Relaxed structures: Sr2TiPtO6

Films of Sr2TiPtO6 with (100) faces were cut to different thicknesses. Each has the bulk's composition, and bare surfaces. The in-plane lattice was held at the bulk's, and all atoms relaxed.

The (100) surface of Sr2TiPtO6 (I4/m), 5.5 Å film, relaxed in HSE06:
20
Lattice="7.8714 0 0 0 5.5114 0 0 0 18.1274" pbc="T T F"
O 0 3.839 6.562
O 3.936 1.098 6.708
Sr 1.991 5.214 7.422
Sr 5.88 5.214 7.422
Ti 0 2.758 7.908
Pt 3.936 2.425 8.01
O 1.931 2.543 7.996
O 5.94 2.543 7.996
O 0 0.723 8.202
O 3.936 4.359 8.747
O 0 3.908 9.38
O 3.936 2.033 9.926
O 2.005 0.213 10.131
O 5.867 0.213 10.131
Pt 0 0.331 10.117
Ti 3.936 5.509 10.219
Sr 1.944 3.053 10.705
Sr 5.927 3.053 10.705
O 0 1.658 11.419
O 3.936 4.428 11.565

The (100) surface of Sr2TiPtO6 (I4/m), 5.5 Å film, relaxed in PBEsol:
20
Lattice="7.8823 0 0 0 5.4994 0 0 0 18.1274" pbc="T T F"
O 0 3.769 6.559
O 3.941 1.08 6.736
Sr 2 5.134 7.423
Sr 5.882 5.134 7.423
Ti 0 2.701 7.933
O 0 0.679 8.085
Pt 3.941 2.37 8.083
O 1.934 2.526 8.062
O 5.948 2.526 8.062
O 3.941 4.328 8.743
O 0 3.921 9.384
Pt 0 0.38 10.044
O 3.941 2.071 10.042
O 2.007 0.224 10.065
O 5.876 0.224 10.065
Ti 3.941 0.049 10.195
Sr 1.941 3.115 10.704
Sr 5.941 3.115 10.704
O 0 1.67 11.392
O 3.941 4.48 11.568

The (100) surface of Sr2TiPtO6 (I4/m), 5.5 Å film, relaxed in r2SCAN:
20
Lattice="7.9131 0 0 0 5.5284 0 0 0 18.1274" pbc="T T F"
O 0 3.804 6.547
O 3.957 1.092 6.717
Sr 2.006 5.185 7.414
Sr 5.907 5.185 7.414
Ti 0 2.732 7.917
O 1.941 2.543 8.035
O 5.972 2.543 8.035
O 0 0.701 8.126
Pt 3.957 2.401 8.051
O 3.957 4.362 8.751
O 0 3.93 9.376
O 3.957 2.063 10.002
O 2.015 0.221 10.092
O 5.898 0.221 10.092
Pt 0 0.363 10.076
Ti 3.957 0.032 10.211
Sr 1.951 3.108 10.713
Sr 5.963 3.108 10.713
O 0 1.672 11.41
O 3.957 4.489 11.58

The (100) surface of Sr2TiPtO6 (I4/m), 8.2 Å film, relaxed in HSE06:
30
Lattice="7.8714 0 0 0 5.5114 0 0 0 20.8772" pbc="T T F"
O 3.936 1.105 6.534
O 0 4.304 6.683
Sr 1.979 0.006 7.61
Sr 5.893 0.006 7.61
O 1.925 2.64 7.679
Pt 3.936 2.599 7.689
O 5.946 2.64 7.679
Ti 0 2.953 7.77
O 0 1.089 8.74
O 3.936 4.39 8.869
O 3.936 1.708 9.388
O 0 3.859 9.364
Pt 0 0 10.439
O 2.003 0 10.439
Ti 3.936 0 10.439
O 5.868 0 10.439
Sr 1.964 2.756 10.439
Sr 5.908 2.756 10.439
O 0 1.652 11.513
O 3.936 3.803 11.489
O 3.936 1.122 12.008
O 0 4.422 12.137
Ti 0 2.558 13.107
O 1.925 2.872 13.198
Pt 3.936 2.912 13.188
O 5.946 2.872 13.198
Sr 1.979 5.506 13.267
Sr 5.893 5.506 13.267
O 0 1.207 14.194
O 3.936 4.406 14.343

The (100) surface of Sr2TiPtO6 (I4/m), 8.2 Å film, relaxed in PBEsol:
30
Lattice="7.8823 0 0 0 5.4994 0 0 0 20.8772" pbc="T T F"
O 3.941 1.104 6.532
O 0 4.351 6.712
Sr 1.986 0.012 7.631
Sr 5.897 0.012 7.631
O 1.924 2.645 7.679
Pt 3.941 2.609 7.689
O 5.958 2.645 7.679
Ti 0 2.952 7.767
O 0 1.099 8.744
O 3.941 4.371 8.857
O 3.941 1.708 9.431
O 0 3.835 9.382
Pt 0 0 10.439
O 1.999 0 10.439
Ti 3.941 0 10.439
O 5.883 0 10.439
Sr 1.963 2.75 10.439
Sr 5.92 2.75 10.439
O 3.941 3.792 11.446
O 0 1.665 11.495
O 3.941 1.128 12.02
O 0 4.401 12.133
Ti 0 2.547 13.111
O 1.924 2.854 13.199
Pt 3.941 2.89 13.189
O 5.958 2.854 13.199
Sr 1.986 5.487 13.246
Sr 5.897 5.487 13.246
O 0 1.148 14.165
O 3.941 4.395 14.345

The (100) surface of Sr2TiPtO6 (I4/m), 8.2 Å film, relaxed in r2SCAN:
30
Lattice="7.9131 0 0 0 5.5284 0 0 0 20.8772" pbc="T T F"
O 3.957 1.106 6.514
O 0 4.342 6.682
Sr 1.989 0.001 7.615
Sr 5.924 0.001 7.615
Pt 3.957 2.608 7.674
O 1.932 2.65 7.667
O 5.981 2.65 7.667
Ti 0 2.96 7.755
O 0 1.104 8.736
O 3.957 4.395 8.866
O 3.957 1.72 9.403
O 0 3.864 9.364
Pt 0 0 10.439
O 2.012 0 10.439
Ti 3.957 0 10.439
O 5.901 0 10.439
Sr 1.969 2.764 10.439
Sr 5.944 2.764 10.439
O 0 1.665 11.514
O 3.957 3.809 11.474
O 3.957 1.133 12.011
O 0 4.424 12.141
Ti 0 2.568 13.122
O 1.932 2.878 13.21
Pt 3.957 2.92 13.203
O 5.981 2.878 13.21
Sr 1.989 5.528 13.262
Sr 5.924 5.528 13.262
O 0 1.186 14.196
O 3.957 4.423 14.363

The (100) surface of Sr2TiPtO6 (I4/m), 11.0 Å film, relaxed in HSE06:
40
Lattice="7.8714 0 0 0 5.5114 0 0 0 23.6269" pbc="T T F"
O 3.936 1.112 6.513
O 0 4.369 6.691
Sr 1.987 0.046 7.612
Sr 5.884 0.046 7.612
O 1.915 2.648 7.649
O 5.956 2.648 7.649
Pt 3.936 2.616 7.655
Ti 0 2.997 7.744
O 0 1.141 8.815
O 3.936 4.42 8.814
O 0 3.878 9.345
O 3.936 1.742 9.365
Pt 0 0.01 10.438
O 1.998 0.006 10.416
O 5.874 0.006 10.416
Ti 3.936 5.398 10.414
Sr 1.947 2.698 10.457
Sr 5.925 2.698 10.457
O 3.936 3.949 11.559
O 0 1.581 11.663
O 3.936 1.175 11.964
O 0 4.319 12.068
Sr 1.989 0.057 13.17
Sr 5.882 0.057 13.17
O 1.938 2.749 13.211
Pt 3.936 2.745 13.189
O 5.934 2.749 13.211
Ti 0 2.869 13.213
O 0 1.014 14.261
O 3.936 4.389 14.282
O 3.936 1.615 14.812
O 0 3.847 14.813
Ti 3.936 5.27 15.883
Pt 0 0.14 15.971
O 2.02 0.107 15.978
O 5.851 0.107 15.978
Sr 1.948 2.71 16.015
Sr 5.923 2.71 16.015
O 3.936 3.898 16.935
O 0 1.644 17.114

The (100) surface of Sr2TiPtO6 (I4/m), 11.0 Å film, relaxed in PBEsol:
40
Lattice="7.8823 0 0 0 5.4994 0 0 0 23.6269" pbc="T T F"
O 3.941 1.113 6.507
O 0 4.383 6.723
Sr 1.991 0.032 7.626
Sr 5.892 0.032 7.626
O 1.917 2.634 7.665
Pt 3.941 2.601 7.675
O 5.965 2.634 7.665
Ti 0 2.97 7.754
O 0 1.131 8.808
O 3.941 4.416 8.801
O 3.941 1.764 9.441
O 0 3.841 9.374
Pt 0 0.005 10.44
O 1.998 0.004 10.414
O 5.885 0.004 10.414
Ti 3.941 5.403 10.407
Sr 1.946 2.703 10.47
Sr 5.936 2.703 10.47
O 3.941 3.937 11.559
O 0 1.579 11.658
O 3.941 1.171 11.969
O 0 4.312 12.068
Sr 1.995 0.046 13.157
Sr 5.888 0.046 13.157
O 1.944 2.746 13.213
Pt 3.941 2.745 13.187
O 5.939 2.746 13.213
Ti 0 2.846 13.219
O 0 0.985 14.185
O 3.941 4.408 14.253
O 3.941 1.618 14.819
O 0 3.833 14.826
Ti 3.941 5.279 15.873
Pt 0 0.149 15.952
O 2.024 0.115 15.962
O 5.858 0.115 15.962
Sr 1.95 2.718 16.001
Sr 5.932 2.718 16.001
O 3.941 3.866 16.903
O 0 1.636 17.12

The (100) surface of Sr2TiPtO6 (I4/m), 11.0 Å film, relaxed in r2SCAN:
40
Lattice="7.9131 0 0 0 5.5284 0 0 0 23.6269" pbc="T T F"
O 3.957 1.114 6.487
O 0 4.391 6.686
Sr 1.998 0.032 7.607
Sr 5.915 0.032 7.607
Pt 3.957 2.616 7.644
O 1.923 2.65 7.642
O 5.99 2.65 7.642
Ti 0 2.993 7.731
O 0 1.144 8.8
O 3.957 4.435 8.802
O 0 3.874 9.345
O 3.957 1.756 9.389
Pt 0 0.008 10.431
O 2.008 0.005 10.408
O 5.905 0.005 10.408
Ti 3.957 5.424 10.404
Sr 1.957 2.715 10.46
Sr 5.956 2.715 10.46
O 3.957 3.964 11.56
O 0 1.583 11.663
O 3.957 1.181 11.964
O 0 4.329 12.067
Sr 2 0.049 13.167
Sr 5.913 0.049 13.167
O 1.949 2.759 13.219
Pt 3.957 2.756 13.195
O 5.964 2.759 13.219
Ti 0 2.868 13.223
O 0 1.009 14.238
O 3.957 4.418 14.282
O 3.957 1.62 14.827
O 0 3.858 14.825
Ti 3.957 5.3 15.896
Pt 0 0.148 15.983
O 2.033 0.114 15.985
O 5.88 0.114 15.985
Sr 1.958 2.733 16.02
Sr 5.955 2.733 16.02
O 3.957 3.902 16.941
O 0 1.65 17.14
